Relaxed structures from a DFT study of interstitial Ti inside the layer in free-standing monolayer 2H-WSe2

They can include metastable forms and reference structures, such as a clean host or a free molecule. Learned potentials proposed many of the starting structures, and made any amorphous part.

A slab (Se72TiW36), relaxed in HSE06:
109
Lattice="19.7233 0 0 -9.8616 17.0809 0 0 0 19" pbc="T T F"
Se -1.64 5 7.713
Se -7.996 16.003 7.696
Se 4.711 16.001 7.713
Se 3.335 1.887 7.836
Se 6.6 1.898 7.835
Se 9.861 1.897 7.831
Se 13.139 1.884 7.842
Se 4.945 4.75 7.839
Se 8.228 4.745 7.832
Se 11.51 4.742 7.84
Se 1.658 4.784 7.847
Se 14.8 4.76 7.842
Se 3.303 7.603 7.828
Se 6.585 7.585 7.834
Se 9.866 7.583 7.832
Se 13.149 7.593 7.831
Se -3.301 7.662 7.831
Se 0.027 7.67 7.826
Se -4.916 10.439 7.823
Se 1.638 10.441 7.825
Se 4.928 10.418 7.828
Se 8.221 10.423 7.839
Se 11.517 10.416 7.835
Se -1.64 10.457 7.826
Se -6.519 13.226 7.828
Se 3.232 13.222 7.826
Se 9.895 13.249 7.836
Se -3.27 13.275 7.83
Se -0.015 13.273 7.826
Se 6.547 13.252 7.847
Se -4.852 16.113 7.828
Se -1.637 16.118 7.823
Se 1.576 16.108 7.832
Se 16.45 1.889 7.874
Se 0.02 1.996 7.863
Se 8.142 16.065 7.863
W 18.173 0.895 9.498
W 4.958 2.844 9.498
W 11.502 2.835 9.497
W 1.737 2.878 9.498
W 8.233 2.851 9.497
W 14.763 2.864 9.497
W -1.607 3.352 9.498
W 3.304 5.723 9.497
W 6.589 5.692 9.497
W 9.866 5.691 9.497
W 13.157 5.702 9.497
W -3.281 5.779 9.497
W -0.006 5.801 9.497
W 4.94 8.535 9.497
W 8.226 8.528 9.497
W 11.509 8.525 9.497
W -4.941 8.567 9.497
W -1.634 8.582 9.497
W 1.667 8.57 9.497
W -6.544 11.352 9.497
W -3.279 11.385 9.497
W -0.002 11.388 9.497
W 3.273 11.351 9.497
W 6.557 11.358 9.497
W 9.878 11.364 9.498
W 8.238 14.137 9.498
W -8.143 14.15 9.499
W -4.898 14.215 9.498
W -1.638 14.227 9.497
W 1.612 14.205 9.497
W 4.835 14.185 9.498
Ti -9.343 16.781 9.502
W 6.155 16.797 9.498
W 3.216 17.032 9.497
W -6.465 17.058 9.499
W -3.242 17.072 9.498
W -0.028 17.076 9.497
Se 16.45 1.89 11.121
Se 0.019 1.998 11.132
Se 1.658 4.785 11.148
Se 6.547 13.252 11.149
Se 8.141 16.065 11.133
Se 3.335 1.887 11.16
Se 6.6 1.898 11.16
Se 9.861 1.897 11.163
Se 13.139 1.884 11.153
Se 8.228 4.745 11.162
Se 11.51 4.742 11.154
Se 4.945 4.75 11.156
Se 14.799 4.76 11.153
Se 3.303 7.604 11.166
Se 6.585 7.585 11.161
Se 9.866 7.583 11.162
Se 13.149 7.592 11.163
Se -3.301 7.662 11.163
Se 0.027 7.671 11.169
Se -4.916 10.439 11.171
Se 1.638 10.441 11.17
Se 4.928 10.418 11.166
Se 8.22 10.423 11.156
Se 11.518 10.416 11.16
Se -1.64 10.457 11.168
Se -6.518 13.225 11.168
Se 3.232 13.222 11.169
Se 9.894 13.249 11.16
Se -3.27 13.275 11.165
Se -0.014 13.272 11.168
Se -4.851 16.113 11.168
Se -1.637 16.118 11.171
Se 1.575 16.108 11.163
Se -1.64 5 11.282
Se -7.993 16.002 11.304
Se 4.711 16.001 11.282

A slab (Se72TiW36), relaxed in HSE06:
109
Lattice="19.7233 0 0 -9.8616 17.0809 0 0 0 19" pbc="T T F"
Se 0.001 2.125 7.71
Se -6.376 13.171 7.71
Se 6.379 13.171 7.709
Se 3.292 1.927 7.844
Se 6.579 1.9 7.843
Se 9.863 1.901 7.836
Se 13.146 1.9 7.843
Se 16.434 1.927 7.844
Se 8.222 4.743 7.836
Se 11.503 4.743 7.836
Se -1.66 4.81 7.834
Se 1.662 4.81 7.834
Se 4.94 4.754 7.834
Se 14.786 4.754 7.834
Se -3.278 7.596 7.828
Se 0.001 7.609 7.83
Se 3.28 7.596 7.828
Se 6.571 7.579 7.834
Se 9.863 7.587 7.843
Se 13.155 7.579 7.834
Se -4.881 10.39 7.834
Se -1.627 10.429 7.83
Se 1.629 10.429 7.83
Se 4.884 10.39 7.834
Se 8.196 10.42 7.844
Se 11.53 10.42 7.844
Se -3.22 13.267 7.834
Se 0.001 13.275 7.828
Se 3.222 13.267 7.834
Se -4.903 16.12 7.844
Se -1.63 16.134 7.834
Se 1.632 16.134 7.834
Se 4.905 16.12 7.844
Se 9.863 13.248 7.88
Se -8.185 16.15 7.88
Se 8.188 16.15 7.88
W 3.345 0.032 9.5
W 9.863 0.005 9.5
W 16.381 0.032 9.5
W 0.001 0.476 9.5
W 8.223 2.849 9.5
W 11.502 2.849 9.5
W -1.633 2.93 9.5
W 1.635 2.93 9.5
W 4.935 2.867 9.5
W 14.791 2.867 9.5
W -3.302 5.721 9.5
W 0.001 5.732 9.5
W 3.304 5.721 9.5
W 6.58 5.691 9.5
W 9.863 5.688 9.5
W 13.145 5.691 9.5
W -4.913 8.512 9.5
W -1.638 8.543 9.5
W 1.64 8.543 9.5
W 4.916 8.512 9.5
W 8.203 8.528 9.5
W 11.522 8.527 9.5
W 9.863 11.322 9.5
W -6.495 11.354 9.5
W -3.252 11.367 9.5
W 0.001 11.382 9.5
W 3.255 11.368 9.5
W 6.498 11.354 9.5
W -7.805 13.995 9.5
W 7.807 13.996 9.5
W -4.862 14.183 9.5
W -1.61 14.233 9.5
W 1.613 14.233 9.5
W 4.864 14.183 9.5
Ti 9.863 15.183 9.5
W -3.267 17.073 9.5
W 3.269 17.073 9.5
Se 9.863 13.248 11.12
Se -8.185 16.15 11.12
Se 8.188 16.15 11.12
Se 3.292 1.927 11.156
Se 6.579 1.9 11.157
Se 9.863 1.901 11.164
Se 13.146 1.9 11.157
Se 16.434 1.927 11.156
Se 8.222 4.743 11.164
Se 11.503 4.743 11.164
Se -1.66 4.81 11.166
Se 1.662 4.81 11.166
Se 4.94 4.754 11.166
Se 14.785 4.754 11.166
Se -3.278 7.596 11.172
Se 0.001 7.609 11.17
Se 3.28 7.596 11.172
Se 6.571 7.579 11.166
Se 9.863 7.587 11.157
Se 13.154 7.579 11.166
Se -4.881 10.39 11.166
Se -1.627 10.429 11.17
Se 1.629 10.429 11.17
Se 4.884 10.39 11.166
Se 8.196 10.42 11.156
Se 11.53 10.42 11.156
Se -3.22 13.267 11.166
Se 0.001 13.275 11.172
Se 3.222 13.267 11.166
Se -4.902 16.12 11.156
Se -1.63 16.134 11.166
Se 1.632 16.134 11.166
Se 4.905 16.12 11.156
Se 0.001 2.125 11.291
Se -6.376 13.171 11.29
Se 6.379 13.171 11.29

A slab (Se72TiW36, charge -1, net moment 1 μB), relaxed in r2SCAN+rVV10:
109
Lattice="19.7951 0 0 -9.8975 17.143 0 0 0 19" pbc="T T F"
Se -1.665 5.014 7.741
Se 1.656 4.964 7.749
Se -4.758 16.095 7.729
Se 4.758 16.088 7.727
Se 6.587 1.895 7.842
Se 9.897 1.91 7.832
Se 13.208 1.901 7.841
Se -0.009 2.169 7.816
Se 4.932 4.756 7.841
Se 8.239 4.757 7.841
Se 11.547 4.761 7.841
Se 14.855 4.766 7.841
Se 6.603 7.616 7.834
Se 9.895 7.615 7.834
Se 13.19 7.622 7.834
Se -3.324 7.697 7.83
Se 0.009 7.73 7.826
Se 3.323 7.677 7.832
Se -4.944 10.487 7.822
Se -1.639 10.502 7.823
Se 1.649 10.499 7.822
Se 4.951 10.479 7.824
Se 8.248 10.472 7.84
Se 11.551 10.472 7.839
Se -6.546 13.306 7.843
Se -3.247 13.296 7.825
Se 0.006 13.327 7.821
Se 3.256 13.288 7.824
Se 6.558 13.308 7.836
Se 9.911 13.324 7.827
Se -8.081 16.097 7.788
Se 8.136 16.116 7.835
Se -1.604 16.176 7.828
Se 1.61 16.177 7.83
Se 3.229 1.837 7.928
Se 16.576 1.855 7.913
W 9.901 0.002 9.5
Ti 1.292 0.636 9.501
W 18.443 0.782 9.501
W 4.931 2.844 9.5
W 8.247 2.848 9.5
W 11.549 2.85 9.5
W 14.855 2.857 9.5
W 1.648 3.221 9.5
W -1.631 3.307 9.5
W 6.586 5.713 9.5
W 9.893 5.714 9.5
W 13.203 5.719 9.5
W -3.31 5.808 9.5
W 3.292 5.787 9.5
W 0.005 5.857 9.5
W -4.967 8.607 9.5
W -1.653 8.63 9.5
W 1.666 8.629 9.5
W 4.966 8.596 9.5
W 8.25 8.565 9.5
W 11.543 8.565 9.5
W -6.571 11.414 9.5
W -3.282 11.415 9.5
W 0.006 11.441 9.5
W 3.291 11.41 9.5
W 6.578 11.417 9.5
W 9.901 11.431 9.5
W 8.239 14.194 9.5
W 11.576 14.207 9.5
W -4.851 14.265 9.5
W -1.619 14.268 9.5
W 1.633 14.265 9.5
W 4.858 14.256 9.5
W -6.266 16.894 9.5
W 6.259 16.861 9.5
W -3.242 17.098 9.5
W 3.252 17.11 9.5
Se 3.229 1.836 11.073
Se 16.576 1.855 11.088
Se 6.588 1.895 11.158
Se 9.897 1.91 11.168
Se 13.208 1.901 11.159
Se -0.009 2.169 11.185
Se 4.932 4.756 11.159
Se 8.239 4.757 11.159
Se 11.548 4.761 11.159
Se 14.855 4.766 11.158
Se 6.603 7.616 11.166
Se 9.895 7.615 11.166
Se 13.19 7.622 11.166
Se -3.324 7.698 11.169
Se 0.009 7.731 11.174
Se 3.323 7.677 11.168
Se -4.943 10.487 11.177
Se -1.639 10.502 11.177
Se 1.649 10.499 11.178
Se 4.951 10.479 11.176
Se 8.248 10.472 11.16
Se 11.551 10.472 11.16
Se -6.546 13.306 11.157
Se -3.247 13.296 11.175
Se 0.005 13.327 11.178
Se 3.255 13.288 11.176
Se 6.557 13.308 11.164
Se 9.911 13.324 11.173
Se -8.081 16.096 11.213
Se 8.135 16.115 11.165
Se -1.604 16.175 11.171
Se 1.61 16.177 11.169
Se -1.665 5.014 11.259
Se 1.656 4.964 11.251
Se -4.758 16.095 11.271
Se 4.758 16.088 11.273

A slab (Se72TiW36, charge -1, net moment 1 μB), relaxed in r2SCAN+rVV10:
109
Lattice="19.7951 0 0 -9.8975 17.143 0 0 0 19" pbc="T T F"
Se 0.001 2.113 7.691
Se -6.392 13.231 7.693
Se 6.394 13.231 7.694
Se 3.301 1.928 7.841
Se 6.601 1.91 7.841
Se 9.898 1.913 7.835
Se 13.196 1.91 7.841
Se 16.496 1.928 7.841
Se -1.664 4.818 7.835
Se 1.665 4.818 7.834
Se 4.956 4.771 7.831
Se 8.253 4.766 7.834
Se 11.543 4.766 7.834
Se 14.841 4.771 7.831
Se -3.286 7.621 7.824
Se 0.001 7.634 7.827
Se 3.287 7.621 7.824
Se 6.594 7.612 7.834
Se 9.898 7.63 7.842
Se 13.202 7.613 7.833
Se -4.897 10.43 7.834
Se 4.898 10.43 7.835
Se -1.629 10.464 7.825
Se 1.631 10.464 7.825
Se 8.217 10.473 7.842
Se 11.579 10.474 7.843
Se -3.229 13.313 7.833
Se 0.001 13.324 7.827
Se 3.231 13.313 7.833
Se -4.919 16.179 7.838
Se -1.637 16.195 7.832
Se 1.638 16.195 7.832
Se 4.92 16.178 7.839
Se 9.898 13.307 7.867
Se -8.217 16.201 7.876
Se 8.219 16.201 7.876
W 3.357 0.023 9.5
W 9.898 0.007 9.501
W 16.439 0.024 9.5
W 0.001 0.474 9.5
W -1.623 2.926 9.5
W 1.625 2.926 9.5
W 4.952 2.88 9.5
W 8.252 2.864 9.5
W 11.545 2.864 9.501
W 14.845 2.88 9.5
W -3.313 5.741 9.5
W 0.001 5.749 9.5
W 3.315 5.741 9.5
W 6.602 5.712 9.5
W 9.898 5.72 9.501
W 13.194 5.712 9.501
W -4.923 8.54 9.5
W 4.925 8.541 9.501
W -1.643 8.572 9.5
W 1.644 8.572 9.501
W 8.229 8.57 9.5
W 11.567 8.57 9.5
W -6.506 11.425 9.5
W -3.257 11.402 9.5
W 0.001 11.421 9.501
W 3.258 11.402 9.501
W 6.508 11.424 9.5
W 9.896 11.366 9.5
W -7.811 14.049 9.5
W 7.814 14.048 9.5
W -4.881 14.234 9.5
W 4.882 14.234 9.5
W -1.615 14.287 9.501
W 1.616 14.287 9.501
Ti 9.898 15.222 9.501
W -3.28 17.138 9.5
W 3.281 17.138 9.5
Se 9.898 13.307 11.133
Se -8.217 16.201 11.124
Se 8.219 16.201 11.125
Se 3.301 1.928 11.159
Se 6.6 1.91 11.16
Se 9.898 1.913 11.166
Se 13.196 1.91 11.16
Se 16.496 1.928 11.159
Se -1.664 4.818 11.166
Se 1.665 4.818 11.166
Se 4.956 4.771 11.17
Se 8.253 4.766 11.167
Se 11.544 4.766 11.167
Se 14.841 4.771 11.17
Se -3.286 7.62 11.177
Se 0.001 7.633 11.174
Se 3.287 7.62 11.177
Se 6.594 7.612 11.167
Se 9.898 7.63 11.159
Se 13.203 7.613 11.167
Se -4.897 10.43 11.166
Se 4.898 10.43 11.167
Se -1.629 10.464 11.176
Se 1.631 10.464 11.176
Se 8.217 10.473 11.159
Se 11.579 10.474 11.158
Se -3.229 13.313 11.168
Se 0.001 13.324 11.175
Se 3.231 13.313 11.168
Se -4.919 16.179 11.162
Se -1.637 16.195 11.169
Se 1.638 16.195 11.169
Se 4.921 16.179 11.162
Se 0.001 2.113 11.309
Se -6.392 13.231 11.307
Se 6.394 13.231 11.307

A slab (Se72TiW36, charge -1, net moment 1 μB), relaxed in r2SCAN+rVV10:
109
Lattice="19.7951 0 0 -9.8975 17.143 0 0 0 19" pbc="T T F"
Se -1.635 5.028 7.701
Se 4.727 16.047 7.702
Se -8.04 16.071 7.692
Se 3.333 1.897 7.84
Se 6.618 1.906 7.835
Se 9.897 1.903 7.835
Se 13.192 1.873 7.847
Se 1.663 4.811 7.842
Se 4.963 4.767 7.841
Se 8.262 4.761 7.836
Se 11.566 4.752 7.843
Se 14.871 4.784 7.845
Se 3.315 7.633 7.83
Se 6.61 7.613 7.836
Se 9.906 7.608 7.836
Se 13.199 7.622 7.835
Se -3.313 7.701 7.833
Se 0.024 7.706 7.831
Se -4.938 10.486 7.824
Se -1.65 10.504 7.826
Se 1.64 10.483 7.826
Se 4.945 10.457 7.83
Se 8.252 10.463 7.841
Se 11.556 10.46 7.835
Se -6.549 13.283 7.828
Se -3.287 13.328 7.83
Se -0.023 13.321 7.826
Se 3.237 13.271 7.831
Se 6.564 13.298 7.842
Se 9.922 13.31 7.84
Se -4.879 16.174 7.828
Se -1.652 16.178 7.824
Se 1.572 16.162 7.832
Se 16.508 1.899 7.868
Se 0.014 2.006 7.866
Se 8.168 16.129 7.866
W 18.213 0.914 9.501
W 11.546 2.838 9.502
W 1.729 2.908 9.501
W 4.972 2.854 9.501
W 8.258 2.859 9.502
W 14.82 2.875 9.501
W -1.622 3.388 9.501
W 3.314 5.746 9.501
W 6.614 5.714 9.502
W 9.911 5.707 9.502
W 13.213 5.726 9.502
W -3.255 5.816 9.501
W -0.004 5.824 9.501
W -4.962 8.61 9.502
W -1.647 8.628 9.502
W 1.674 8.607 9.502
W 4.958 8.567 9.502
W 8.257 8.559 9.502
W 11.551 8.563 9.502
W -6.573 11.402 9.501
W -3.294 11.434 9.502
W -0.007 11.434 9.502
W 3.281 11.392 9.502
W 6.58 11.401 9.502
W 9.913 11.412 9.501
W -8.173 14.22 9.5
W 4.853 14.236 9.502
W 8.245 14.193 9.501
W -4.92 14.27 9.501
W -1.651 14.28 9.502
W 1.603 14.257 9.502
Ti -9.404 16.858 9.499
W 6.154 16.855 9.501
W -6.503 17.112 9.501
W -3.263 17.136 9.502
W -0.038 17.137 9.502
W 3.233 17.053 9.502
Se 16.509 1.899 11.135
Se 0.014 2.006 11.135
Se 8.169 16.129 11.135
Se 3.332 1.897 11.161
Se 6.617 1.906 11.168
Se 9.897 1.903 11.169
Se 13.193 1.873 11.157
Se 1.663 4.811 11.16
Se 4.962 4.766 11.162
Se 8.262 4.761 11.167
Se 11.566 4.752 11.161
Se 14.871 4.784 11.158
Se 3.315 7.633 11.173
Se 6.61 7.613 11.168
Se 9.906 7.609 11.168
Se 13.199 7.622 11.169
Se -3.313 7.701 11.17
Se 0.024 7.706 11.172
Se -4.938 10.487 11.18
Se -1.65 10.504 11.178
Se 1.64 10.483 11.178
Se 4.945 10.457 11.173
Se 8.252 10.463 11.162
Se 11.556 10.461 11.168
Se -6.549 13.283 11.174
Se -3.288 13.328 11.173
Se -0.023 13.321 11.178
Se 3.238 13.271 11.172
Se 6.564 13.298 11.161
Se 9.922 13.311 11.161
Se -4.88 16.175 11.174
Se -1.653 16.178 11.179
Se 1.572 16.162 11.172
Se -1.634 5.027 11.301
Se 4.727 16.047 11.301
Se -8.041 16.072 11.308

A slab (Se72TiW36, charge -1, net moment 3 μB), relaxed in r2SCAN+rVV10:
109
Lattice="19.7951 0 0 -9.8975 17.143 0 0 0 19" pbc="T T F"
Se -1.664 5.001 7.741
Se 1.658 4.952 7.749
Se -4.748 16.094 7.726
Se 4.744 16.082 7.727
Se 6.591 1.895 7.841
Se 9.898 1.911 7.833
Se 13.207 1.894 7.843
Se -0.007 2.147 7.818
Se 4.935 4.754 7.843
Se 8.243 4.759 7.841
Se 11.551 4.761 7.842
Se 14.86 4.763 7.845
Se 6.605 7.615 7.832
Se 9.897 7.62 7.838
Se 13.189 7.622 7.833
Se -3.319 7.69 7.829
Se 0.007 7.719 7.831
Se 3.318 7.667 7.831
Se -4.937 10.475 7.828
Se -1.637 10.496 7.82
Se 1.644 10.491 7.819
Se 4.942 10.464 7.83
Se 8.251 10.482 7.839
Se 11.547 10.485 7.838
Se -6.498 13.278 7.804
Se -3.24 13.293 7.827
Se 0.002 13.319 7.82
Se 3.244 13.285 7.83
Se 6.502 13.273 7.789
Se -8.049 16.081 7.786
Se 8.104 16.095 7.837
Se -1.601 16.174 7.827
Se 1.602 16.173 7.827
Se 3.233 1.835 7.927
Se 16.572 1.846 7.914
Se 9.902 13.391 7.89
W 9.899 0.001 9.5
Ti 1.301 0.619 9.5
W 18.441 0.756 9.5
W 4.936 2.842 9.5
W 8.247 2.85 9.5
W 11.55 2.848 9.5
W 14.856 2.85 9.501
W 1.644 3.208 9.5
W -1.633 3.289 9.5
W 6.591 5.715 9.5
W 9.897 5.714 9.5
W 13.203 5.721 9.501
W -3.296 5.807 9.501
W 0.005 5.84 9.5
W 3.29 5.78 9.5
W -1.657 8.628 9.5
W 1.665 8.624 9.5
W 4.963 8.58 9.5
W 8.245 8.572 9.5
W 11.548 8.576 9.5
W 14.831 8.593 9.501
W -6.567 11.416 9.5
W -3.273 11.41 9.5
W 0.005 11.433 9.5
W 3.28 11.402 9.5
W 6.571 11.418 9.5
W 9.9 11.435 9.5
W -8.074 14.206 9.5
W 4.865 14.241 9.5
W 8.072 14.181 9.5
W -4.852 14.254 9.5
W -1.615 14.266 9.5
W 1.619 14.266 9.5
W -6.244 16.902 9.5
W 6.238 16.87 9.501
W -3.236 17.099 9.5
W 3.24 17.095 9.5
Se 3.233 1.835 11.073
Se 16.572 1.846 11.087
Se 9.902 13.391 11.111
Se 6.591 1.895 11.159
Se 9.898 1.911 11.168
Se 13.207 1.894 11.158
Se -0.007 2.147 11.183
Se 4.935 4.754 11.158
Se 8.243 4.759 11.16
Se 11.551 4.761 11.159
Se 14.86 4.763 11.156
Se 6.605 7.615 11.168
Se 9.897 7.62 11.162
Se 13.189 7.622 11.168
Se -3.319 7.69 11.172
Se 0.007 7.719 11.17
Se 3.318 7.667 11.17
Se -4.937 10.475 11.172
Se -1.637 10.496 11.181
Se 1.644 10.491 11.182
Se 4.942 10.464 11.171
Se 8.251 10.482 11.162
Se 11.547 10.485 11.163
Se -6.498 13.278 11.197
Se -3.24 13.294 11.173
Se 0.002 13.319 11.18
Se 3.243 13.285 11.171
Se 6.502 13.273 11.212
Se -8.049 16.081 11.214
Se 8.104 16.095 11.164
Se -1.602 16.174 11.173
Se 1.602 16.172 11.174
Se -1.664 5.001 11.26
Se 1.658 4.952 11.251
Se -4.748 16.094 11.274
Se 4.744 16.082 11.274

A slab (Se72TiW36, charge -1, net moment 1 μB), relaxed in HSE06:
109
Lattice="19.7233 0 0 -9.8616 17.0809 0 0 0 19" pbc="T T F"
Se -1.661 5.003 7.748
Se -4.737 16.028 7.738
Se 4.732 16.019 7.734
Se 6.565 1.884 7.846
Se 9.861 1.898 7.836
Se 13.158 1.889 7.845
Se -0.012 2.168 7.827
Se 4.915 4.735 7.846
Se 8.21 4.736 7.844
Se 11.505 4.74 7.844
Se 14.8 4.745 7.845
Se 1.651 4.949 7.758
Se 3.311 7.649 7.834
Se 6.578 7.583 7.838
Se 9.859 7.582 7.837
Se 13.141 7.59 7.837
Se -3.314 7.671 7.833
Se 0.008 7.704 7.828
Se -4.927 10.446 7.826
Se 4.932 10.436 7.828
Se 8.216 10.427 7.844
Se 11.509 10.427 7.843
Se -1.635 10.461 7.826
Se 1.642 10.458 7.825
Se -3.235 13.242 7.827
Se 3.239 13.233 7.826
Se -6.526 13.255 7.848
Se 0.004 13.274 7.825
Se 6.533 13.254 7.842
Se 9.875 13.263 7.829
Se -8.048 16.035 7.794
Se 8.096 16.049 7.845
Se -1.598 16.111 7.832
Se 1.601 16.112 7.833
Se 3.22 1.822 7.935
Se 16.518 1.839 7.919
Ti 1.29 0.63 9.501
W 18.368 0.779 9.5
W 4.917 2.83 9.501
W 8.217 2.834 9.5
W 11.507 2.835 9.5
W 14.798 2.841 9.5
W 1.646 3.204 9.501
W -1.631 3.296 9.5
W 6.563 5.688 9.5
W 9.857 5.688 9.5
W 13.154 5.694 9.5
W -3.303 5.79 9.499
W 0.002 5.843 9.5
W 3.284 5.769 9.5
W 8.22 8.526 9.5
W 11.5 8.527 9.5
W -4.951 8.573 9.5
W -1.648 8.598 9.5
W 1.658 8.596 9.5
W 4.948 8.561 9.5
W -6.548 11.367 9.5
W -3.271 11.37 9.5
W 0.005 11.396 9.5
W 3.277 11.364 9.5
W 6.552 11.369 9.5
W 9.865 11.38 9.5
W 8.213 14.13 9.5
W 11.525 14.148 9.501
W -4.831 14.202 9.5
W -1.614 14.211 9.5
W 1.624 14.208 9.5
W 4.834 14.194 9.5
W -6.245 16.827 9.501
W 6.231 16.794 9.5
W -3.225 17.034 9.501
W 3.233 17.044 9.5
W 0.002 17.077 9.5
Se 3.22 1.822 11.066
Se 16.518 1.84 11.081
Se 6.566 1.884 11.155
Se 9.861 1.898 11.165
Se 13.158 1.889 11.155
Se -0.013 2.169 11.174
Se 4.915 4.736 11.155
Se 8.21 4.736 11.157
Se 11.505 4.74 11.156
Se 14.8 4.745 11.154
Se 1.65 4.949 11.242
Se 3.311 7.649 11.166
Se 6.578 7.583 11.162
Se 9.859 7.582 11.163
Se 13.141 7.59 11.162
Se -3.314 7.671 11.166
Se 0.008 7.704 11.172
Se -4.927 10.446 11.174
Se 4.932 10.436 11.172
Se 8.216 10.427 11.157
Se 11.51 10.427 11.157
Se -1.635 10.461 11.174
Se 1.642 10.458 11.175
Se -3.235 13.242 11.174
Se 3.239 13.233 11.174
Se -6.526 13.254 11.152
Se 0.004 13.274 11.175
Se 6.533 13.254 11.159
Se 9.875 13.263 11.172
Se -8.048 16.035 11.208
Se 8.096 16.049 11.156
Se -1.597 16.111 11.169
Se 1.601 16.112 11.167
Se -1.661 5.003 11.252
Se -4.736 16.028 11.264
Se 4.732 16.019 11.266

A slab (Se72TiW36, charge -1, net moment 1 μB), relaxed in HSE06:
109
Lattice="19.7233 0 0 -9.8616 17.0809 0 0 0 19" pbc="T T F"
Se -1.623 5.022 7.71
Se -8.007 16.01 7.698
Se 4.7 15.976 7.71
Se 3.327 1.89 7.842
Se 6.598 1.897 7.837
Se 9.865 1.891 7.836
Se 4.95 4.748 7.843
Se 8.238 4.74 7.838
Se 11.531 4.729 7.845
Se 1.664 4.793 7.845
Se 3.307 7.605 7.832
Se 6.591 7.582 7.837
Se 9.875 7.576 7.838
Se 13.156 7.592 7.836
Se -3.297 7.682 7.829
Se 0.029 7.682 7.832
Se -4.92 10.448 7.826
Se 1.636 10.443 7.827
Se 4.929 10.414 7.832
Se 8.225 10.419 7.843
Se 11.518 10.418 7.837
Se -1.643 10.467 7.827
Se -6.525 13.233 7.829
Se 3.223 13.215 7.832
Se 6.542 13.243 7.845
Se -3.277 13.279 7.832
Se -0.024 13.27 7.827
Se 9.888 13.254 7.842
Se -4.861 16.115 7.829
Se -1.647 16.117 7.826
Se 1.56 16.095 7.829
Se 13.146 1.855 7.851
Se 16.457 1.885 7.875
Se 0.013 2.008 7.874
Se 14.829 4.768 7.851
Se 8.129 16.066 7.874
W 18.151 0.908 9.5
W 4.959 2.842 9.5
W 8.233 2.845 9.5
W 11.507 2.822 9.5
W 1.733 2.896 9.5
W 14.767 2.861 9.5
W -1.615 3.378 9.5
W 3.308 5.724 9.5
W 6.596 5.69 9.5
W 9.881 5.682 9.5
W 13.171 5.704 9.5
W -3.234 5.814 9.5
W 0.006 5.809 9.5
W 4.945 8.532 9.5
W 8.232 8.523 9.5
W 11.514 8.528 9.5
W -4.94 8.577 9.5
W -1.639 8.599 9.5
W 1.671 8.576 9.5
W 3.27 11.345 9.5
W -6.548 11.359 9.5
W -3.281 11.393 9.5
W -0.006 11.39 9.5
W 6.558 11.353 9.5
W 9.88 11.365 9.5
W 8.22 14.132 9.5
W -8.145 14.16 9.5
W -4.903 14.218 9.5
W -1.646 14.226 9.5
W 1.595 14.2 9.5
W 4.833 14.171 9.5
Ti -9.367 16.794 9.5
W 6.129 16.791 9.5
W 3.209 16.975 9.5
W -6.474 17.054 9.5
W -3.25 17.072 9.5
W -0.037 17.07 9.5
Se 13.147 1.855 11.149
Se 16.457 1.885 11.125
Se 0.013 2.008 11.125
Se 14.829 4.768 11.149
Se 8.129 16.066 11.125
Se 3.327 1.89 11.158
Se 6.598 1.897 11.163
Se 9.865 1.891 11.164
Se 4.95 4.748 11.156
Se 8.238 4.74 11.162
Se 11.531 4.73 11.155
Se 1.664 4.793 11.154
Se 3.307 7.604 11.168
Se 6.591 7.582 11.162
Se 9.875 7.576 11.162
Se 13.156 7.592 11.164
Se -3.297 7.682 11.17
Se 0.029 7.682 11.168
Se -4.92 10.448 11.174
Se 1.636 10.443 11.173
Se 4.929 10.414 11.168
Se 8.225 10.419 11.156
Se 11.518 10.418 11.163
Se -1.643 10.467 11.173
Se -6.525 13.233 11.17
Se 3.223 13.215 11.168
Se 6.543 13.243 11.154
Se -3.277 13.279 11.168
Se -0.024 13.27 11.173
Se 9.888 13.254 11.157
Se -4.861 16.115 11.17
Se -1.647 16.117 11.174
Se 1.56 16.095 11.17
Se -1.623 5.022 11.29
Se -8.007 16.01 11.302
Se 4.701 15.976 11.29
